Relaxed point defects in Ti7TaN8 (Fm-3m)

Each is one defect in a periodic cell, named by the atoms that it adds and removes. Nearby atoms may have rearranged, and its site needn't be the most stable one. Unless it was free, the lattice is the bulk crystal's, which may come from another functional.

One interstitial H atom (HN32Ta4Ti28), relaxed in r2SCAN with the lattice free:
65
Lattice="-0.008 0.008 -8.5331 8.5331 0.008 0.008 8.5172 -8.5172 -8.5172" pbc="T T T"
N 12.784 -8.505 -14.898
Ti 14.921 -8.486 -14.917
Ti 8.493 -6.388 -14.925
N 10.649 -6.379 -14.916
Ti 12.804 -6.373 -14.91
N 14.915 -6.375 -14.912
N 10.666 -8.503 -12.781
Ti 12.777 -8.5 -12.773
N 14.901 -8.505 -12.78
N 8.512 -6.369 -12.788
Ti 10.649 -6.37 -12.781
N 12.785 -6.387 -12.782
Ti 14.913 -6.373 -12.801
N 6.394 -4.253 -12.79
Ti 8.507 -4.244 -12.781
N 10.632 -4.236 -12.773
Ta 12.784 -4.244 -12.781
N 12.784 -8.503 -10.663
Ti 10.694 -8.323 -10.691
N 10.654 -6.346 -10.651
Ti 6.377 -4.252 -10.654
N 8.51 -4.252 -10.671
Ti 8.33 -2.162 -10.699
N 6.353 -2.122 -10.659
N 10.688 -2.148 -10.685
Ti 8.519 -6.376 -10.646
Ti 12.784 -6.37 -10.646
N 14.919 -6.379 -10.646
Ti 10.645 -4.335 -10.642
N 12.777 -4.236 -10.629
Ti 4.342 -2.113 -10.65
H 10.093 -1.553 -10.09
N 8.521 -6.406 -8.517
Ti 10.649 -6.376 -8.516
N 12.792 -6.369 -8.509
Ti 14.929 -6.388 -8.49
N 6.376 -4.259 -8.517
Ta 8.527 -4.253 -8.524
N 10.674 -4.252 -8.507
Ti 12.785 -4.244 -8.504
N 4.259 -2.142 -8.515
Ti 6.383 -2.117 -8.524
N 8.541 -2.116 -8.538
N 2.123 -0.009 -8.546
Ta 4.26 0.005 -8.532
N 6.413 0.012 -8.525
Ti 8.531 0.01 -8.527
Ti 10.702 -2.162 -8.327
Ti 6.388 -4.28 -6.384
N 8.52 -4.259 -6.373
Ti 10.657 -4.252 -6.374
N 12.793 -4.253 -6.391
Ti 4.259 -2.125 -6.382
N 6.394 -2.125 -6.39
Ti 8.527 -2.117 -6.379
N 10.662 -2.122 -6.35
Ti 2.124 0.005 -6.387
N 8.529 0.012 -6.409
Ti 6.385 -2.125 -4.256
N 8.518 -2.142 -4.256
Ti 10.653 -2.113 -4.339
Ta 8.535 0.005 -4.256
N 4.251 -2.108 -4.248
Ti 6.391 0.005 -2.121
N 8.549 -0.009 -2.12
